Relaxed surfaces of HfTi2SbSn2Co4 (Imm2)

Miller indices refer to the conventional cell with roughly a = 4.2 Å, b = 12.6 Å, c = 6.0 Å. A slab's termination, or an adsorbate's site, needn't be the most stable one. Unless it was free, the lattice is the bulk crystal's, which may come from another functional.

A (010) slab (8 Co, 2 Hf, 2 Sb, 4 Sn and 4 Ti atoms, net moment 1.5 μB), relaxed in PBEsol:
20
Lattice="4.2174 0 0 0 6.0092 0 0 0 25.5595" pbc="T T F"
Sn 0 2.969 7.385
Ti 0 0.067 7.664
Co 2.109 1.424 7.8
Co 0 1.486 9.625
Hf 2.109 3.072 9.617
Co 0 4.6 9.624
Sb 2.109 5.929 9.727
Co 2.109 1.485 11.691
Sn 0 3.027 11.803
Ti 0 5.984 11.793
Sn 2.109 0.023 13.757
Ti 2.109 2.98 13.766
Co 0 4.489 13.868
Sb 0 2.925 15.833
Hf 0 0.068 15.943
Co 2.109 1.595 15.935
Co 2.109 4.49 15.934
Co 0 4.429 17.76
Ti 2.109 3.072 17.895
Sn 2.109 5.974 18.174

A (100) slab (20 Co, 5 Hf, 5 Sb, 10 Sn and 10 Ti atoms, net moment 2.3 μB), relaxed in PBEsol:
50
Lattice="6.0092 0 0 0 12.4813 0 0 0 23.4348" pbc="T T F"
Sb 2.935 0 7.27
Sn 3.03 4.135 7.371
Sn 3.03 8.347 7.371
Hf 5.992 0 7.55
Ti 5.98 4.193 7.634
Co 1.537 6.241 7.611
Co 4.586 6.241 7.556
Ti 5.98 8.288 7.634
Co 4.421 2.038 7.756
Co 4.421 10.443 7.756
Co 1.574 0 9.549
Co 4.43 0 9.588
Sn 0.081 2.148 9.643
Ti 3.016 2.144 9.554
Co 1.456 4.262 9.593
Hf 3.101 6.241 9.607
Sb 5.959 6.241 9.639
Co 1.456 8.219 9.593
Sn 0.081 10.333 9.643
Ti 3.016 10.337 9.554
Hf 0.084 0 11.717
Sb 2.944 0 11.717
Co 4.507 2 11.717
Sn 3.016 4.061 11.717
Ti 5.969 4.115 11.717
Co 1.476 6.241 11.717
Co 4.602 6.241 11.717
Sn 3.016 8.421 11.717
Ti 5.969 8.366 11.717
Co 4.507 10.482 11.717
Co 4.43 0 13.847
Sn 0.081 2.148 13.792
Co 1.456 4.262 13.842
Hf 3.101 6.241 13.828
Sb 5.959 6.241 13.795
Co 1.456 8.219 13.842
Sn 0.081 10.333 13.792
Co 1.574 0 13.886
Ti 3.016 2.144 13.881
Ti 3.016 10.337 13.881
Co 4.421 2.038 15.678
Co 4.421 10.443 15.678
Ti 5.98 4.193 15.801
Co 1.537 6.241 15.824
Ti 5.98 8.288 15.801
Hf 5.992 0 15.885
Co 4.586 6.241 15.878
Sn 3.03 4.135 16.064
Sn 3.03 8.347 16.064
Sb 2.935 0 16.165

A (132) slab (20 Co, 5 Hf, 5 Sb, 10 Sn and 10 Ti atoms, net moment 3 μB), relaxed in PBEsol with the first 10 atoms held:
50
Lattice="7.2402 0 0 0.0371 10.3564 0 0 0 23.5613" pbc="T T F"
Ti 3.56 0.006 11.732
Co 1.128 4.317 11.719
Co 6.041 6.057 11.743
Sb 6.056 8.653 11.734
Co 5.964 0.796 11.843
Sn 1.237 1.699 11.834
Hf 5.978 3.392 11.834
Sn 3.526 5.152 11.754
Ti 1.25 6.91 11.778
Co 3.694 7.769 11.801
Sb 1.308 1.715 7.303
Sn 5.982 8.696 7.442
Hf 1.26 6.931 7.515
Sn 3.656 5.239 7.594
Co 6.165 0.913 7.732
Ti 6.105 3.371 7.716
Co 3.608 7.847 7.703
Co 1.201 9.497 7.701
Ti 3.629 10.32 7.729
Co 1.292 4.203 7.754
Co 2.339 0.877 9.592
Co 0.064 2.628 9.597
Ti 2.46 3.471 9.63
Co 4.968 4.323 9.649
Sb 0.077 5.266 9.611
Ti 4.836 6.956 9.572
Co 7.266 7.74 9.627
Sn 4.722 1.725 9.682
Hf 7.204 10.346 9.744
Sn 2.454 8.605 9.798
Sb 4.728 1.733 13.775
Ti 2.292 3.498 13.843
Co 7.198 7.719 13.824
Sn 2.323 8.643 13.826
Co 2.438 0.823 13.947
Sn 7.197 5.13 13.929
Co 4.834 9.477 13.938
Ti 7.26 10.351 13.897
Co 4.734 4.223 13.999
Hf 4.728 6.816 13.991
Co 5.9 0.841 15.721
Co 3.455 2.551 15.837
Co 1.329 4.19 15.782
Ti 1.237 6.864 15.75
Ti 5.919 3.341 15.852
Co 3.548 7.719 15.897
Sn 1.02 1.69 16.001
Hf 3.599 10.286 16.085
Sb 3.6 5.132 16.202
Sn 6.148 8.594 16.163

A (011) slab (16 Co, 4 Hf, 4 Sb, 8 Sn and 8 Ti atoms, net moment 3.7 μB), relaxed in PBEsol with the first 14 atoms held:
40
Lattice="7.2402 0 0 -2.4566 8.0691 0 0 0 25.8287" pbc="T T F"
Co 0.137 0.042 10.968
Co -1.091 4.076 10.968
Hf 2.528 0.77 11.55
Hf 1.299 4.804 11.55
Sn 0.028 2.213 12.435
Sn -1.2 6.247 12.435
Co 2.542 2.978 12.914
Co 1.313 7.013 12.914
Ti 4.946 3.71 13.233
Ti 3.717 7.744 13.233
Sb 3.715 1.131 14.128
Sb 2.487 5.166 14.128
Co 6.077 1.85 14.648
Co 4.848 5.885 14.648
Co 0.058 2.224 7.727
Ti 2.3 2.903 8.133
Ti 1.271 7.004 8.163
Sb 1.135 0.195 8.531
Sb -0.168 4.507 8.542
Co 3.531 1.037 9.257
Co 2.302 5.144 9.264
Ti 4.771 5.867 9.617
Ti 6.055 1.837 9.651
Co 1.225 2.578 10.072
Co 0.044 6.627 10.086
Sn 3.769 3.347 10.577
Sn 2.555 7.393 10.644
Ti 1.285 2.578 15.06
Ti 0.053 6.646 15.074
Co 3.768 3.354 15.517
Co 2.523 7.38 15.543
Sn -0.968 4.114 15.91
Sn 0.263 0.079 16.045
Co 2.702 0.835 16.314
Co 1.45 4.832 16.311
Hf 5 1.544 17.034
Hf 3.766 5.53 17.031
Sn 2.444 2.941 17.797
Sn 1.202 6.983 17.824
Co 3.607 7.706 18.079

A (031) slab (32 Co, 8 Hf, 8 Sb, 16 Sn and 16 Ti atoms, net moment 4.4 μB), relaxed in PBEsol with the first 34 atoms held:
80
Lattice="8.4348 0 0 2.1087 10.9633 0 0 0 28.6825" pbc="T T F"
Hf 4.217 0.067 11.85
Hf 8.435 0.067 11.85
Ti 4.217 7.257 11.823
Ti 8.435 7.257 11.823
Co 2.109 8.57 12.578
Co 6.326 8.57 12.578
Co 2.109 1.312 12.712
Co 6.326 1.312 12.712
Co 4.217 4.823 12.711
Co 8.435 4.823 12.711
Sb 4.217 2.42 13.479
Sb 8.435 2.42 13.479
Sn 2.109 6.19 13.463
Sn 6.326 6.19 13.463
Sn 4.217 9.754 13.593
Sn 8.435 9.754 13.593
Co 2.109 3.665 14.341
Co 6.326 3.665 14.341
Ti 2.109 1.234 15.243
Ti 6.326 1.234 15.243
Ti 2.109 8.595 15.169
Ti 6.326 8.595 15.169
Hf 4.217 5.008 15.27
Hf 8.435 5.008 15.27
Co 4.217 2.547 15.998
Co 8.435 2.547 15.998
Co 2.109 6.252 16.132
Co 6.326 6.252 16.132
Co 4.217 9.763 16.132
Co 8.435 9.763 16.132
Sn 4.217 0.167 16.883
Sn 8.435 0.167 16.883
Sb 4.217 7.36 16.899
Sb 8.435 7.36 16.899
Co 8.433 4.248 7.781
Hf 2.066 6.011 8.332
Hf 6.366 6.019 8.343
Ti 8.434 2.288 8.519
Ti 4.208 9.712 8.547
Ti 4.218 2.486 8.624
Ti 8.445 9.71 8.555
Co 2.103 3.643 9.175
Co 6.33 3.643 9.175
Co 4.223 7.319 9.278
Co 8.43 7.296 9.292
Co 2.106 10.768 9.346
Co 6.328 10.843 9.336
Sn 2.112 1.252 10.042
Sn 6.323 1.254 10.044
Sb 2.111 8.355 10.022
Sb 6.325 8.394 10.011
Sn 4.217 4.89 10.114
Sn 8.434 4.867 10.229
Co 4.214 9.67 10.904
Co 8.439 9.672 10.903
Ti 2.139 3.653 11.731
Ti 6.295 3.653 11.732
Sn 2.119 3.735 17.025
Sn 6.316 3.735 17.024
Co 2.112 8.642 17.776
Co 6.322 8.633 17.772
Ti 8.435 2.533 18.569
Ti 4.217 2.549 18.68
Ti 2.099 6.174 18.686
Ti 6.336 6.171 18.689
Hf 4.214 9.969 18.748
Hf 8.438 9.964 18.751
Co 4.217 7.465 19.356
Co 8.434 7.473 19.364
Co 4.218 0.176 19.533
Co 2.107 3.78 19.539
Co 6.327 3.782 19.539
Co 8.434 0.206 19.566
Sn 4.216 5.026 20.147
Sn 8.436 5.066 20.237
Sb 2.158 1.424 20.358
Sb 6.277 1.425 20.355
Sn 2.114 8.612 20.409
Sn 6.319 8.597 20.398
Co 8.435 2.599 20.743

A (101) slab (12 Co, 3 Hf, 3 Sb, 6 Sn and 6 Ti atoms), relaxed in PBEsol with the first 10 atoms held:
30
Lattice="7.2402 0 0 -3.5181 6.3279 0 0 0 24.5679" pbc="T T F"
Co 2.486 4.227 10.952
Sb 0.007 0.012 11.808
Sn 3.694 2.02 11.857
Sn -0.029 4.21 11.857
Co 4.813 4.241 12.692
Co 1.368 6.267 12.692
Co 1.18 2.007 12.76
Ti 6.017 2.113 13.551
Hf 2.423 4.119 13.616
Ti -1.077 6.285 13.551
Co 1.22 2.074 7.862
Sb 2.478 4.213 8.303
Sn 6.003 2.082 8.446
Sn -1.098 6.258 8.446
Co 3.628 2.129 9.295
Co 0.098 4.206 9.295
Co 3.653 6.211 9.263
Ti 4.776 0.001 10.072
Ti -2.32 4.175 10.072
Hf 1.201 2.041 10.196
Co 3.714 6.314 14.464
Sn 4.926 4.132 15.298
Sn 1.218 6.313 15.298
Sb 1.24 2.108 15.357
Co 6.076 2.03 16.055
Co -1.178 6.297 16.055
Co 2.461 4.185 16.178
Ti 3.661 2.092 16.805
Ti 0.049 4.217 16.805
Hf 3.683 6.262 17.028

A (121) slab (32 Co, 8 Hf, 8 Sb, 16 Sn and 16 Ti atoms, net moment 5.9 μB), relaxed in PBEsol with the first 30 atoms held:
80
Lattice="7.3414 0 0 -2.4959 14.2636 0 0 0 27.0829" pbc="T T F"
Hf 7.275 0.023 11.607
Hf 6.027 7.154 11.607
Co 0.002 4.958 11.765
Co -1.246 12.09 11.765
Sn 1.191 2.732 12.043
Sn -0.056 9.864 12.043
Co 2.481 0.404 12.296
Co 1.233 7.536 12.296
Ti 2.449 5.263 12.579
Ti 1.201 12.395 12.579
Co 3.673 2.995 12.851
Co 2.425 10.127 12.851
Sb 4.933 0.818 13.045
Sb 3.685 7.95 13.045
Ti 6.119 3.522 13.541
Ti 4.871 10.654 13.541
Co -0.095 1.279 13.878
Co -1.343 8.411 13.878
Sn -0.056 6.084 14.133
Sn -1.304 13.216 14.133
Hf 2.356 1.694 14.627
Hf 1.108 8.825 14.627
Co 2.425 6.629 14.786
Co 1.177 13.761 14.786
Sn 3.614 4.403 15.064
Sn 2.366 11.535 15.064
Co 4.904 2.075 15.317
Co 3.656 9.207 15.317
Ti 4.871 6.934 15.599
Ti 3.624 14.066 15.599
Ti -0.068 7.245 7.835
Co 0.908 4.999 7.999
Sn 1.147 9.948 7.998
Co -0.494 11.96 8.077
Sn 2.383 2.902 8.18
Hf 3.696 5.487 8.484
Hf 2.396 12.579 8.571
Sn 6.166 1.06 8.942
Co 4.851 3.285 8.889
Sn 4.815 8.241 8.948
Co 3.574 10.446 8.886
Co 6.07 5.863 9.262
Co 4.767 12.993 9.335
Ti -0.066 3.616 9.605
Ti -1.249 10.735 9.608
Co 0.032 8.387 9.811
Co 1.248 1.383 9.886
Sb -0.047 13.454 9.977
Sb 1.322 6.221 10.067
Ti 3.728 1.849 10.448
Ti 2.437 9.01 10.454
Co 3.628 6.706 10.766
Co 2.319 13.819 10.783
Sn 4.837 4.423 11.145
Sn 3.6 11.559 11.156
Co 6.009 4.664 15.925
Co 4.781 11.76 15.881
Sb 0.052 2.566 15.995
Sb -1.257 9.654 16.018
Ti 1.106 5.206 16.502
Ti -0.045 12.381 16.546
Co 2.458 2.943 16.947
Co 1.048 10.061 16.931
Sn 2.269 7.863 17.215
Sn 3.767 0.552 17.255
Co 6.252 1.139 17.587
Co 4.851 8.15 17.634
Ti 3.557 5.597 17.696
Hf 3.543 10.448 17.711
Hf 4.932 3.234 17.826
Sn 4.7 13.152 18.12
Co 0.147 3.726 18.22
Co -1.278 10.916 18.201
Sn 6.149 5.998 18.311
Ti 1.236 1.382 18.363
Ti -0.181 8.718 18.473
Co -0.21 13.252 18.545
Co 1.299 5.948 18.573
Sb 1.06 11.223 19.238
Sb 2.386 3.768 19.453

A (051) slab (20 Co, 5 Hf, 5 Sb, 10 Sn and 10 Ti atoms, net moment 2.6 μB), relaxed in PBEsol with the first 19 atoms held:
50
Lattice="4.2174 0 0 2.1087 16.2676 0 0 0 27.0472" pbc="T T F"
Ti 4.217 1.549 11.426
Sb 2.109 7.887 11.757
Co 2.109 2.992 11.888
Ti 4.217 14.279 12.111
Co 4.217 9.286 12.338
Sn 4.217 4.363 12.631
Co 2.109 15.624 12.807
Hf 2.109 10.793 12.964
Sn 2.109 0.851 13.254
Co 4.217 12.192 13.545
Ti 4.217 7.099 13.731
Sb 2.109 13.436 14.062
Co 2.109 8.541 14.193
Ti 2.109 3.561 14.416
Co 4.217 14.835 14.643
Sn 4.217 9.912 14.937
Co 4.217 4.906 15.112
Hf 4.217 0.075 15.27
Sn 2.109 6.4 15.559
Ti 4.217 3.2 7.753
Co 2.109 4.386 8.332
Hf 4.217 15.811 8.338
Sn 4.217 6.008 8.533
Co 4.217 1.016 8.95
Ti 2.109 12.46 9.276
Sb 2.109 2.204 9.47
Co 4.217 13.72 9.68
Ti 4.217 8.805 9.937
Co 4.217 3.752 10.013
Sn 2.109 15.1 10.307
Co 2.109 10.089 10.525
Hf 2.109 5.24 10.636
Sn 4.217 11.554 10.93
Co 4.217 6.669 11.202
Co 2.109 1.465 15.867
Ti 4.217 12.637 16.052
Sb 4.217 2.733 16.306
Co 2.109 14.047 16.446
Ti 2.109 9.076 16.725
Co 2.109 4.151 16.95
Sn 4.217 15.391 17.274
Co 4.217 10.489 17.432
Hf 4.217 5.676 17.628
Sn 2.109 11.904 17.804
Ti 2.109 2.066 18.232
Co 2.109 7.003 18.217
Co 4.217 3.413 18.645
Sb 4.217 8.337 18.827
Co 2.109 9.611 18.814
Sn 2.109 4.63 19.559
